Relaxed surfaces of SrCu7O12 (Im-3)

Miller indices refer to the conventional cell with roughly a = 7.4 Å. A slab's termination, or an adsorbate's site, needn't be the most stable one. Unless it was free, the lattice is the bulk crystal's, which may come from another functional.

A (110) slab (28 Cu, 48 O and 4 Sr atoms), relaxed in RPBE with the first 54 atoms held:
80
Lattice="7.4511 0 0 0 10.5374 0 0 0 25.1927" pbc="T T F"
O 1.379 4.11 6.484
O 6.072 4.11 6.484
O 2.346 9.379 6.484
O 5.105 9.379 6.484
O 3.726 2.716 6.64
O 0 7.985 6.64
Cu 0 5.095 7.284
Sr 3.726 5.132 7.267
Sr 0 10.401 7.267
Cu 3.726 10.364 7.284
Cu 1.92 2.59 7.416
Cu 5.531 2.59 7.416
Cu 1.805 7.859 7.416
Cu 5.646 7.859 7.416
O 0 2.393 8.048
O 3.726 7.662 8.048
O 2.31 0.849 8.066
O 5.141 0.849 8.066
O 1.416 6.118 8.066
O 6.035 6.118 8.066
O 2.435 3.648 9.098
O 5.016 3.648 9.098
O 1.291 8.916 9.098
O 6.16 8.916 9.098
O 0 0.745 9.942
O 3.726 6.013 9.942
Cu 1.863 0 10
Cu 5.588 0 10
Cu 0 2.634 10
Cu 3.726 2.634 10
Cu 1.863 5.269 10
Cu 5.588 5.269 10
Cu 0 7.903 10
Cu 3.726 7.903 10
O 0 4.524 10.058
O 3.726 9.793 10.058
O 2.43 1.661 10.974
O 5.021 1.661 10.974
O 1.295 6.929 10.974
O 6.156 6.929 10.974
O 2.348 4.353 11.719
O 5.103 4.353 11.719
O 1.377 9.622 11.719
O 6.074 9.622 11.719
O 0 2.692 11.89
O 3.726 7.961 11.89
Cu 0 0 12.635
Sr 3.726 0 12.635
Cu 1.863 2.634 12.635
Cu 5.588 2.634 12.635
Sr 0 5.269 12.635
Cu 3.726 5.269 12.635
Cu 1.863 7.903 12.635
Cu 5.588 7.903 12.635
O 3.726 2.56 13.406
O 0 7.829 13.406
O 1.369 0.947 13.498
O 6.082 0.947 13.498
O 2.357 6.216 13.498
O 5.094 6.216 13.498
O 1.299 3.65 14.463
O 6.152 3.65 14.463
O 2.427 8.918 14.463
O 5.024 8.918 14.463
Cu 3.726 2.509 15.294
Cu 0 2.553 15.305
Cu 1.95 5.234 15.329
Cu 5.501 5.234 15.329
Cu 0 7.778 15.294
Cu 3.726 7.822 15.305
Cu 1.775 10.502 15.329
Cu 5.676 10.502 15.329
O 3.726 0.663 15.446
O 0 5.932 15.446
O 3.726 4.334 15.629
O 0 9.602 15.629
O 1.317 1.556 16.15
O 6.134 1.556 16.15
O 2.408 6.825 16.15
O 5.043 6.825 16.15

A (110) slab with N added as an adsorbate (28 Cu, 1 N, 48 O and 4 Sr atoms), relaxed in RPBE with the first 54 atoms held:
81
Lattice="7.4511 0 0 0 10.5374 0 0 0 25.1927" pbc="T T F"
O 1.379 4.11 6.484
O 6.072 4.11 6.484
O 2.346 9.379 6.484
O 5.105 9.379 6.484
O 3.726 2.716 6.64
O 0 7.985 6.64
Cu 0 5.095 7.284
Sr 3.726 5.132 7.267
Sr 0 10.401 7.267
Cu 3.726 10.364 7.284
Cu 1.92 2.59 7.416
Cu 5.531 2.59 7.416
Cu 1.805 7.859 7.416
Cu 5.646 7.859 7.416
O 0 2.393 8.048
O 3.726 7.662 8.048
O 2.31 0.849 8.066
O 5.141 0.849 8.066
O 1.416 6.118 8.066
O 6.035 6.118 8.066
O 2.435 3.648 9.098
O 5.016 3.648 9.098
O 1.291 8.916 9.098
O 6.16 8.916 9.098
O 0 0.745 9.942
O 3.726 6.013 9.942
Cu 1.863 0 10
Cu 5.588 0 10
Cu 0 2.634 10
Cu 3.726 2.634 10
Cu 1.863 5.269 10
Cu 5.588 5.269 10
Cu 0 7.903 10
Cu 3.726 7.903 10
O 0 4.524 10.058
O 3.726 9.793 10.058
O 2.43 1.661 10.974
O 5.021 1.661 10.974
O 1.295 6.929 10.974
O 6.156 6.929 10.974
O 2.348 4.353 11.719
O 5.103 4.353 11.719
O 1.377 9.622 11.719
O 6.074 9.622 11.719
O 0 2.692 11.89
O 3.726 7.961 11.89
Cu 0 0 12.635
Sr 3.726 0 12.635
Cu 1.863 2.634 12.635
Cu 5.588 2.634 12.635
Sr 0 5.269 12.635
Cu 3.726 5.269 12.635
Cu 1.863 7.903 12.635
Cu 5.588 7.903 12.635
O 3.726 2.569 13.382
O 0 7.823 13.414
O 2.357 6.199 13.503
O 5.094 6.199 13.503
O 1.357 0.954 13.58
O 6.094 0.954 13.58
O 2.438 8.813 14.327
O 5.013 8.813 14.327
O 1.325 3.704 14.529
O 6.126 3.704 14.529
Cu 3.726 2.556 15.237
Cu 3.726 7.78 15.228
Cu 1.786 10.439 15.187
Cu 5.665 10.439 15.187
Cu 1.957 5.308 15.346
Cu 5.494 5.308 15.346
Cu 0 7.833 15.322
O 3.726 0.704 15.42
O 0 5.989 15.46
Cu 0 2.999 15.586
O 3.726 4.366 15.636
O 0 9.702 15.625
O 2.405 6.889 16.174
O 5.046 6.889 16.174
O 1.048 2.142 17.11
O 6.403 2.142 17.11
N 0 1.803 17.769

A (110) slab with N added as an adsorbate (28 Cu, 1 N, 48 O and 4 Sr atoms), relaxed in RPBE with the first 56 atoms held:
81
Lattice="7.4511 0 0 0 10.5374 0 0 0 25.1927" pbc="T T F"
O 1.318 1.561 6.545
O 6.133 1.561 6.545
O 2.408 6.83 6.545
O 5.043 6.83 6.545
O 3.726 4.342 7.077
O 0 9.611 7.077
O 3.726 0.673 7.263
O 0 5.942 7.263
Cu 3.726 2.519 7.417
Cu 0 2.558 7.387
Cu 1.951 5.241 7.371
Cu 5.5 5.241 7.371
Cu 0 7.788 7.417
Cu 3.726 7.827 7.387
Cu 1.775 10.51 7.371
Cu 5.676 10.51 7.371
O 1.299 3.654 8.231
O 6.152 3.654 8.231
O 2.427 8.922 8.231
O 5.024 8.922 8.231
O 1.37 0.947 9.195
O 6.081 0.947 9.195
O 2.356 6.216 9.195
O 5.095 6.216 9.195
O 3.726 2.576 9.314
O 0 7.845 9.314
Cu 0 0 10.058
Sr 3.726 0 10.058
Cu 1.863 2.634 10.058
Cu 5.588 2.634 10.058
Sr 0 5.269 10.058
Cu 3.726 5.269 10.058
Cu 1.863 7.903 10.058
Cu 5.588 7.903 10.058
O 0 2.692 10.803
O 3.726 7.961 10.803
O 2.348 4.353 10.974
O 5.103 4.353 10.974
O 1.377 9.622 10.974
O 6.074 9.622 10.974
O 2.43 1.661 11.719
O 5.021 1.661 11.719
O 1.295 6.929 11.719
O 6.156 6.929 11.719
O 0 4.524 12.635
O 3.726 9.793 12.635
Cu 1.863 0 12.693
Cu 5.588 0 12.693
Cu 0 2.634 12.693
Cu 3.726 2.634 12.693
Cu 1.863 5.269 12.693
Cu 5.588 5.269 12.693
Cu 0 7.903 12.693
Cu 3.726 7.903 12.693
O 0 0.745 12.751
O 3.726 6.013 12.751
O 2.439 3.63 13.605
O 5.012 3.629 13.605
O 1.296 8.952 13.638
O 6.155 8.952 13.638
O 2.292 0.854 14.614
O 5.159 0.853 14.617
O 1.416 5.916 14.594
O 6.035 5.916 14.594
O 0 2.419 14.654
O 3.725 7.787 14.695
Cu 1.714 7.712 15.04
Cu 5.737 7.712 15.04
Cu 1.882 2.578 15.301
Cu 5.568 2.578 15.302
Sr 0.001 10.433 15.307
Cu 0 4.948 15.425
Sr 3.725 5.06 15.441
Cu 3.724 0.325 15.714
O 0 7.982 15.871
O 3.725 2.629 16.097
O 1.388 4.048 16.297
O 6.062 4.048 16.297
O 2.667 9.995 17.249
O 4.769 9.993 17.257
N 3.715 9.654 17.907

A (110) slab with O added as an adsorbate (28 Cu, 49 O and 4 Sr atoms), relaxed in RPBE with the first 54 atoms held:
81
Lattice="7.4511 0 0 0 10.5374 0 0 0 25.1927" pbc="T T F"
O 1.379 4.11 6.484
O 6.072 4.11 6.484
O 2.346 9.379 6.484
O 5.105 9.379 6.484
O 3.726 2.716 6.64
O 0 7.985 6.64
Cu 0 5.095 7.284
Sr 3.726 5.132 7.267
Sr 0 10.401 7.267
Cu 3.726 10.364 7.284
Cu 1.92 2.59 7.416
Cu 5.531 2.59 7.416
Cu 1.805 7.859 7.416
Cu 5.646 7.859 7.416
O 0 2.393 8.048
O 3.726 7.662 8.048
O 2.31 0.849 8.066
O 5.141 0.849 8.066
O 1.416 6.118 8.066
O 6.035 6.118 8.066
O 2.435 3.648 9.098
O 5.016 3.648 9.098
O 1.291 8.916 9.098
O 6.16 8.916 9.098
O 0 0.745 9.942
O 3.726 6.013 9.942
Cu 1.863 0 10
Cu 5.588 0 10
Cu 0 2.634 10
Cu 3.726 2.634 10
Cu 1.863 5.269 10
Cu 5.588 5.269 10
Cu 0 7.903 10
Cu 3.726 7.903 10
O 0 4.524 10.058
O 3.726 9.793 10.058
O 2.43 1.661 10.974
O 5.021 1.661 10.974
O 1.295 6.929 10.974
O 6.156 6.929 10.974
O 2.348 4.353 11.719
O 5.103 4.353 11.719
O 1.377 9.622 11.719
O 6.074 9.622 11.719
O 0 2.692 11.89
O 3.726 7.961 11.89
Cu 0 0 12.635
Sr 3.726 0 12.635
Cu 1.863 2.634 12.635
Cu 5.588 2.634 12.635
Sr 0 5.269 12.635
Cu 3.726 5.269 12.635
Cu 1.863 7.903 12.635
Cu 5.588 7.903 12.635
O 3.726 2.524 13.412
O 0 7.812 13.382
O 1.366 0.938 13.502
O 6.085 0.938 13.502
O 2.384 6.23 13.569
O 5.067 6.23 13.569
O 1.279 3.617 14.385
O 6.172 3.617 14.385
O 2.383 8.893 14.469
O 5.068 8.893 14.469
Cu 0 7.786 15.242
Cu 3.726 7.862 15.224
Cu 3.726 2.42 15.308
Cu 0 2.524 15.269
Cu 1.77 10.504 15.321
Cu 5.681 10.504 15.321
O 3.726 0.591 15.434
Cu 1.936 5.11 15.358
Cu 5.515 5.11 15.358
O 0 5.943 15.487
O 3.726 4.222 15.641
O 0 9.598 15.627
O 1.337 1.574 16.145
O 6.114 1.574 16.145
O 2.6 6.655 16.459
O 4.851 6.655 16.459
O 3.726 6.299 17.255

A (110) slab with O added as an adsorbate (28 Cu, 49 O and 4 Sr atoms), relaxed in RPBE with the first 54 atoms held:
81
Lattice="7.4511 0 0 0 10.5374 0 0 0 25.1927" pbc="T T F"
O 1.379 4.11 6.484
O 6.072 4.11 6.484
O 2.346 9.379 6.484
O 5.105 9.379 6.484
O 3.726 2.716 6.64
O 0 7.985 6.64
Cu 0 5.095 7.284
Sr 3.726 5.132 7.267
Sr 0 10.401 7.267
Cu 3.726 10.364 7.284
Cu 1.92 2.59 7.416
Cu 5.531 2.59 7.416
Cu 1.805 7.859 7.416
Cu 5.646 7.859 7.416
O 0 2.393 8.048
O 3.726 7.662 8.048
O 2.31 0.849 8.066
O 5.141 0.849 8.066
O 1.416 6.118 8.066
O 6.035 6.118 8.066
O 2.435 3.648 9.098
O 5.016 3.648 9.098
O 1.291 8.916 9.098
O 6.16 8.916 9.098
O 0 0.745 9.942
O 3.726 6.013 9.942
Cu 1.863 0 10
Cu 5.588 0 10
Cu 0 2.634 10
Cu 3.726 2.634 10
Cu 1.863 5.269 10
Cu 5.588 5.269 10
Cu 0 7.903 10
Cu 3.726 7.903 10
O 0 4.524 10.058
O 3.726 9.793 10.058
O 2.43 1.661 10.974
O 5.021 1.661 10.974
O 1.295 6.929 10.974
O 6.156 6.929 10.974
O 2.348 4.353 11.719
O 5.103 4.353 11.719
O 1.377 9.622 11.719
O 6.074 9.622 11.719
O 0 2.692 11.89
O 3.726 7.961 11.89
Cu 0 0 12.635
Sr 3.726 0 12.635
Cu 1.863 2.634 12.635
Cu 5.588 2.634 12.635
Sr 0 5.269 12.635
Cu 3.726 5.269 12.635
Cu 1.863 7.903 12.635
Cu 5.588 7.903 12.635
O 3.726 2.575 13.407
O 0 7.798 13.398
O 1.362 0.921 13.532
O 6.087 0.92 13.53
O 2.36 6.232 13.495
O 5.092 6.231 13.496
O 1.302 3.675 14.449
O 6.145 3.672 14.457
O 2.397 8.976 14.574
O 5.07 8.972 14.583
Cu 0.002 7.784 15.248
Cu 1.9 0.109 15.346
Cu 5.557 0.113 15.344
Cu 0.004 2.613 15.32
Cu 3.717 2.6 15.306
Cu 1.952 5.265 15.322
Cu 5.498 5.264 15.322
Cu 3.728 7.878 15.345
O 0.004 5.916 15.415
O 3.727 0.776 15.514
O 3.719 4.402 15.619
O 0.006 9.654 15.924
O 6.131 1.647 16.189
O 1.338 1.654 16.186
O 2.449 6.821 16.165
O 5 6.817 16.167
O 0.008 8.726 16.909

A (110) slab with O added as an adsorbate (28 Cu, 49 O and 4 Sr atoms), relaxed in RPBE with the first 56 atoms held:
81
Lattice="7.4511 0 0 0 10.5374 0 0 0 25.1927" pbc="T T F"
O 1.318 1.561 6.545
O 6.133 1.561 6.545
O 2.408 6.83 6.545
O 5.043 6.83 6.545
O 3.726 4.342 7.077
O 0 9.611 7.077
O 3.726 0.673 7.263
O 0 5.942 7.263
Cu 3.726 2.519 7.417
Cu 0 2.558 7.387
Cu 1.951 5.241 7.371
Cu 5.5 5.241 7.371
Cu 0 7.788 7.417
Cu 3.726 7.827 7.387
Cu 1.775 10.51 7.371
Cu 5.676 10.51 7.371
O 1.299 3.654 8.231
O 6.152 3.654 8.231
O 2.427 8.922 8.231
O 5.024 8.922 8.231
O 1.37 0.947 9.195
O 6.081 0.947 9.195
O 2.356 6.216 9.195
O 5.095 6.216 9.195
O 3.726 2.576 9.314
O 0 7.845 9.314
Cu 0 0 10.058
Sr 3.726 0 10.058
Cu 1.863 2.634 10.058
Cu 5.588 2.634 10.058
Sr 0 5.269 10.058
Cu 3.726 5.269 10.058
Cu 1.863 7.903 10.058
Cu 5.588 7.903 10.058
O 0 2.692 10.803
O 3.726 7.961 10.803
O 2.348 4.353 10.974
O 5.103 4.353 10.974
O 1.377 9.622 10.974
O 6.074 9.622 10.974
O 2.43 1.661 11.719
O 5.021 1.661 11.719
O 1.295 6.929 11.719
O 6.156 6.929 11.719
O 0 4.524 12.635
O 3.726 9.793 12.635
Cu 1.863 0 12.693
Cu 5.588 0 12.693
Cu 0 2.634 12.693
Cu 3.726 2.634 12.693
Cu 1.863 5.269 12.693
Cu 5.588 5.269 12.693
Cu 0 7.903 12.693
Cu 3.726 7.903 12.693
O 0 0.745 12.751
O 3.726 6.013 12.751
O 2.433 3.705 13.622
O 5.016 3.66 13.593
O 6.162 8.92 13.594
O 1.287 8.852 13.71
O 2.26 0.886 14.509
O 5.1 0.868 14.544
O 7.402 2.444 14.624
O 3.765 7.697 14.603
O 6.054 6.138 14.764
Cu 1.841 2.589 15.243
Cu 5.448 2.57 15.265
Cu 5.553 7.932 15.299
O 1.417 6.159 15.418
Cu 1.742 8.074 15.407
Cu 3.665 10.46 15.361
Sr 7.373 10.502 15.43
Sr 3.799 5.124 15.51
Cu 7.294 5.027 15.725
O 3.643 2.667 16.028
O 7.179 8.175 16.143
O 4.996 9.478 16.207
O 5.915 3.993 16.35
O 2.298 9.615 16.264
O 1.247 3.93 16.351
O 1.98 6.595 16.637

A (110) slab with O added as an adsorbate (28 Cu, 49 O and 4 Sr atoms), relaxed in RPBE with the first 56 atoms held:
81
Lattice="7.4511 0 0 0 10.5374 0 0 0 25.1927" pbc="T T F"
O 1.318 1.561 6.545
O 6.133 1.561 6.545
O 2.408 6.83 6.545
O 5.043 6.83 6.545
O 3.726 4.342 7.077
O 0 9.611 7.077
O 3.726 0.673 7.263
O 0 5.942 7.263
Cu 3.726 2.519 7.417
Cu 0 2.558 7.387
Cu 1.951 5.241 7.371
Cu 5.5 5.241 7.371
Cu 0 7.788 7.417
Cu 3.726 7.827 7.387
Cu 1.775 10.51 7.371
Cu 5.676 10.51 7.371
O 1.299 3.654 8.231
O 6.152 3.654 8.231
O 2.427 8.922 8.231
O 5.024 8.922 8.231
O 1.37 0.947 9.195
O 6.081 0.947 9.195
O 2.356 6.216 9.195
O 5.095 6.216 9.195
O 3.726 2.576 9.314
O 0 7.845 9.314
Cu 0 0 10.058
Sr 3.726 0 10.058
Cu 1.863 2.634 10.058
Cu 5.588 2.634 10.058
Sr 0 5.269 10.058
Cu 3.726 5.269 10.058
Cu 1.863 7.903 10.058
Cu 5.588 7.903 10.058
O 0 2.692 10.803
O 3.726 7.961 10.803
O 2.348 4.353 10.974
O 5.103 4.353 10.974
O 1.377 9.622 10.974
O 6.074 9.622 10.974
O 2.43 1.661 11.719
O 5.021 1.661 11.719
O 1.295 6.929 11.719
O 6.156 6.929 11.719
O 0 4.524 12.635
O 3.726 9.793 12.635
Cu 1.863 0 12.693
Cu 5.588 0 12.693
Cu 0 2.634 12.693
Cu 3.726 2.634 12.693
Cu 1.863 5.269 12.693
Cu 5.588 5.269 12.693
Cu 0 7.903 12.693
Cu 3.726 7.903 12.693
O 0 0.745 12.751
O 3.726 6.013 12.751
O 2.439 3.631 13.598
O 5.016 3.654 13.591
O 1.291 8.919 13.644
O 6.151 8.907 13.592
O 5.189 0.89 14.527
O 1.374 6.024 14.503
O 0.011 2.41 14.644
O 6.001 6.108 14.612
O 2.323 0.828 14.693
O 3.671 7.741 14.66
Cu 1.926 2.581 15.287
Cu 5.559 2.61 15.262
Cu 1.705 7.721 15.275
Cu 5.62 7.862 15.27
Sr 3.723 5.126 15.407
Cu 7.426 5.053 15.365
Sr 7.406 10.415 15.359
Cu 3.86 10.504 15.493
O 7.418 7.958 16.033
O 3.745 2.701 16.052
O 1.379 4.112 16.194
O 6.063 4.112 16.228
O 5.189 9.427 16.228
O 2.534 9.9 16.776
O 2.355 8.605 16.901

A (110) slab (28 Cu, 48 O and 4 Sr atoms), relaxed in RPBE with the first 56 atoms held:
80
Lattice="7.4511 0 0 0 10.5374 0 0 0 25.1927" pbc="T T F"
O 1.318 1.561 6.545
O 6.133 1.561 6.545
O 2.408 6.83 6.545
O 5.043 6.83 6.545
O 3.726 4.342 7.077
O 0 9.611 7.077
O 3.726 0.673 7.263
O 0 5.942 7.263
Cu 3.726 2.519 7.417
Cu 0 2.558 7.387
Cu 1.951 5.241 7.371
Cu 5.5 5.241 7.371
Cu 0 7.788 7.417
Cu 3.726 7.827 7.387
Cu 1.775 10.51 7.371
Cu 5.676 10.51 7.371
O 1.299 3.654 8.231
O 6.152 3.654 8.231
O 2.427 8.922 8.231
O 5.024 8.922 8.231
O 1.37 0.947 9.195
O 6.081 0.947 9.195
O 2.356 6.216 9.195
O 5.095 6.216 9.195
O 3.726 2.576 9.314
O 0 7.845 9.314
Cu 0 0 10.058
Sr 3.726 0 10.058
Cu 1.863 2.634 10.058
Cu 5.588 2.634 10.058
Sr 0 5.269 10.058
Cu 3.726 5.269 10.058
Cu 1.863 7.903 10.058
Cu 5.588 7.903 10.058
O 0 2.692 10.803
O 3.726 7.961 10.803
O 2.348 4.353 10.974
O 5.103 4.353 10.974
O 1.377 9.622 10.974
O 6.074 9.622 10.974
O 2.43 1.661 11.719
O 5.021 1.661 11.719
O 1.295 6.929 11.719
O 6.156 6.929 11.719
O 0 4.524 12.635
O 3.726 9.793 12.635
Cu 1.863 0 12.693
Cu 5.588 0 12.693
Cu 0 2.634 12.693
Cu 3.726 2.634 12.693
Cu 1.863 5.269 12.693
Cu 5.588 5.269 12.693
Cu 0 7.903 12.693
Cu 3.726 7.903 12.693
O 0 0.745 12.751
O 3.726 6.013 12.751
O 2.436 3.647 13.596
O 5.016 3.648 13.596
O 1.29 8.916 13.596
O 6.16 8.916 13.595
O 2.31 0.848 14.627
O 5.142 0.847 14.625
O 0 2.392 14.644
O 1.42 6.114 14.634
O 6.036 6.117 14.629
O 3.726 7.661 14.645
Cu 1.921 2.588 15.277
Cu 5.531 2.588 15.276
Cu 1.805 7.858 15.278
Cu 5.645 7.858 15.278
Cu 0.001 5.094 15.412
Sr 3.727 5.13 15.429
Cu 3.726 10.363 15.408
Sr 7.45 10.4 15.426
O 3.726 2.714 16.054
O -0.001 7.985 16.056
O 1.379 4.106 16.213
O 6.072 4.107 16.21
O 2.346 9.378 16.208
O 5.104 9.379 16.21

A (110) slab with CO added as an adsorbate (1 C, 28 Cu, 49 O and 4 Sr atoms), relaxed in RPBE with the first 54 atoms held:
82
Lattice="7.4511 0 0 0 10.5374 0 0 0 25.1927" pbc="T T F"
O 1.379 4.11 6.484
O 6.072 4.11 6.484
O 2.346 9.379 6.484
O 5.105 9.379 6.484
O 3.726 2.716 6.64
O 0 7.985 6.64
Cu 0 5.095 7.284
Sr 3.726 5.132 7.267
Sr 0 10.401 7.267
Cu 3.726 10.364 7.284
Cu 1.92 2.59 7.416
Cu 5.531 2.59 7.416
Cu 1.805 7.859 7.416
Cu 5.646 7.859 7.416
O 0 2.393 8.048
O 3.726 7.662 8.048
O 2.31 0.849 8.066
O 5.141 0.849 8.066
O 1.416 6.118 8.066
O 6.035 6.118 8.066
O 2.435 3.648 9.098
O 5.016 3.648 9.098
O 1.291 8.916 9.098
O 6.16 8.916 9.098
O 0 0.745 9.942
O 3.726 6.013 9.942
Cu 1.863 0 10
Cu 5.588 0 10
Cu 0 2.634 10
Cu 3.726 2.634 10
Cu 1.863 5.269 10
Cu 5.588 5.269 10
Cu 0 7.903 10
Cu 3.726 7.903 10
O 0 4.524 10.058
O 3.726 9.793 10.058
O 2.43 1.661 10.974
O 5.021 1.661 10.974
O 1.295 6.929 10.974
O 6.156 6.929 10.974
O 2.348 4.353 11.719
O 5.103 4.353 11.719
O 1.377 9.622 11.719
O 6.074 9.622 11.719
O 0 2.692 11.89
O 3.726 7.961 11.89
Cu 0 0 12.635
Sr 3.726 0 12.635
Cu 1.863 2.634 12.635
Cu 5.588 2.634 12.635
Sr 0 5.269 12.635
Cu 3.726 5.269 12.635
Cu 1.863 7.903 12.635
Cu 5.588 7.903 12.635
O 3.726 2.559 13.378
O 0 7.8 13.409
O 1.353 0.959 13.549
O 6.098 0.959 13.549
O 2.358 6.209 13.5
O 5.093 6.209 13.5
O 2.445 8.892 14.377
O 5.006 8.892 14.377
O 1.341 3.648 14.489
O 6.11 3.648 14.489
Cu 3.726 2.547 15.234
Cu 0 2.671 15.312
Cu 1.946 5.26 15.338
Cu 5.505 5.26 15.338
Cu 0 7.753 15.306
Cu 3.726 7.809 15.261
Cu 1.808 10.441 15.314
Cu 5.643 10.441 15.314
O 3.726 0.697 15.421
O 0 5.915 15.457
O 3.726 4.357 15.629
O 0 9.585 15.571
O 2.389 6.865 16.141
O 5.062 6.865 16.141
O 1.099 1.532 16.493
O 6.352 1.532 16.493
C 0 1.141 17.204
O 0 0.578 18.271

A (110) slab with CO added as an adsorbate (1 C, 28 Cu, 49 O and 4 Sr atoms), relaxed in RPBE with the first 54 atoms held:
82
Lattice="7.4511 0 0 0 10.5374 0 0 0 25.1927" pbc="T T F"
O 1.379 4.11 6.484
O 6.072 4.11 6.484
O 2.346 9.379 6.484
O 5.105 9.379 6.484
O 3.726 2.716 6.64
O 0 7.985 6.64
Cu 0 5.095 7.284
Sr 3.726 5.132 7.267
Sr 0 10.401 7.267
Cu 3.726 10.364 7.284
Cu 1.92 2.59 7.416
Cu 5.531 2.59 7.416
Cu 1.805 7.859 7.416
Cu 5.646 7.859 7.416
O 0 2.393 8.048
O 3.726 7.662 8.048
O 2.31 0.849 8.066
O 5.141 0.849 8.066
O 1.416 6.118 8.066
O 6.035 6.118 8.066
O 2.435 3.648 9.098
O 5.016 3.648 9.098
O 1.291 8.916 9.098
O 6.16 8.916 9.098
O 0 0.745 9.942
O 3.726 6.013 9.942
Cu 1.863 0 10
Cu 5.588 0 10
Cu 0 2.634 10
Cu 3.726 2.634 10
Cu 1.863 5.269 10
Cu 5.588 5.269 10
Cu 0 7.903 10
Cu 3.726 7.903 10
O 0 4.524 10.058
O 3.726 9.793 10.058
O 2.43 1.661 10.974
O 5.021 1.661 10.974
O 1.295 6.929 10.974
O 6.156 6.929 10.974
O 2.348 4.353 11.719
O 5.103 4.353 11.719
O 1.377 9.622 11.719
O 6.074 9.622 11.719
O 0 2.692 11.89
O 3.726 7.961 11.89
Cu 0 0 12.635
Sr 3.726 0 12.635
Cu 1.863 2.634 12.635
Cu 5.588 2.634 12.635
Sr 0 5.269 12.635
Cu 3.726 5.269 12.635
Cu 1.863 7.903 12.635
Cu 5.588 7.903 12.635
O 3.733 2.539 13.414
O 0.014 7.828 13.378
O 6.069 0.923 13.503
O 1.352 0.953 13.501
O 2.376 6.235 13.543
O 5.081 6.211 13.56
O 6.156 3.582 14.403
O 1.261 3.661 14.353
O 2.407 8.899 14.506
O 5.104 8.903 14.483
Cu 0.06 7.814 15.235
Cu 0.066 2.545 15.263
Cu 3.424 2.455 15.294
Cu 5.472 5.127 15.291
Cu 1.879 5.2 15.331
Cu 3.759 7.927 15.314
Cu 5.755 10.528 15.3
O 3.677 0.626 15.403
O 0.051 5.974 15.422
Cu 1.839 10.506 15.373
O 3.574 4.292 15.576
O 0.08 9.616 15.652
O 1.51 1.68 16.129
O 6.271 1.521 16.152
O 4.841 6.742 16.48
O 2.646 6.823 16.512
C 3.739 6.395 17.209
O 3.735 5.837 18.278

A (110) slab with CO added as an adsorbate (1 C, 28 Cu, 49 O and 4 Sr atoms), relaxed in RPBE with the first 56 atoms held:
82
Lattice="7.4511 0 0 0 10.5374 0 0 0 25.1927" pbc="T T F"
O 1.318 1.561 6.545
O 6.133 1.561 6.545
O 2.408 6.83 6.545
O 5.043 6.83 6.545
O 3.726 4.342 7.077
O 0 9.611 7.077
O 3.726 0.673 7.263
O 0 5.942 7.263
Cu 3.726 2.519 7.417
Cu 0 2.558 7.387
Cu 1.951 5.241 7.371
Cu 5.5 5.241 7.371
Cu 0 7.788 7.417
Cu 3.726 7.827 7.387
Cu 1.775 10.51 7.371
Cu 5.676 10.51 7.371
O 1.299 3.654 8.231
O 6.152 3.654 8.231
O 2.427 8.922 8.231
O 5.024 8.922 8.231
O 1.37 0.947 9.195
O 6.081 0.947 9.195
O 2.356 6.216 9.195
O 5.095 6.216 9.195
O 3.726 2.576 9.314
O 0 7.845 9.314
Cu 0 0 10.058
Sr 3.726 0 10.058
Cu 1.863 2.634 10.058
Cu 5.588 2.634 10.058
Sr 0 5.269 10.058
Cu 3.726 5.269 10.058
Cu 1.863 7.903 10.058
Cu 5.588 7.903 10.058
O 0 2.692 10.803
O 3.726 7.961 10.803
O 2.348 4.353 10.974
O 5.103 4.353 10.974
O 1.377 9.622 10.974
O 6.074 9.622 10.974
O 2.43 1.661 11.719
O 5.021 1.661 11.719
O 1.295 6.929 11.719
O 6.156 6.929 11.719
O 0 4.524 12.635
O 3.726 9.793 12.635
Cu 1.863 0 12.693
Cu 5.588 0 12.693
Cu 0 2.634 12.693
Cu 3.726 2.634 12.693
Cu 1.863 5.269 12.693
Cu 5.588 5.269 12.693
Cu 0 7.903 12.693
Cu 3.726 7.903 12.693
O 0 0.745 12.751
O 3.726 6.013 12.751
O 2.444 3.641 13.608
O 5.007 3.642 13.608
O 1.295 8.948 13.632
O 6.156 8.946 13.632
O 1.412 5.983 14.56
O 6.042 5.985 14.559
O 3.725 7.75 14.627
O 2.29 0.888 14.662
O 5.163 0.888 14.661
O 0 2.43 14.661
Cu 1.73 7.759 15.116
Cu 5.722 7.759 15.118
Cu 1.912 2.619 15.314
Cu 5.542 2.619 15.313
Sr 0 10.442 15.344
Cu 0.002 5.007 15.397
Cu 3.728 0.117 15.562
Sr 3.726 5.16 15.558
O 0.002 7.977 15.9
O 3.728 2.715 16.106
O 1.39 4.107 16.27
O 6.064 4.108 16.269
O 2.634 9.492 16.667
O 4.825 9.492 16.663
C 3.73 8.838 17.094
O 3.732 7.775 17.704
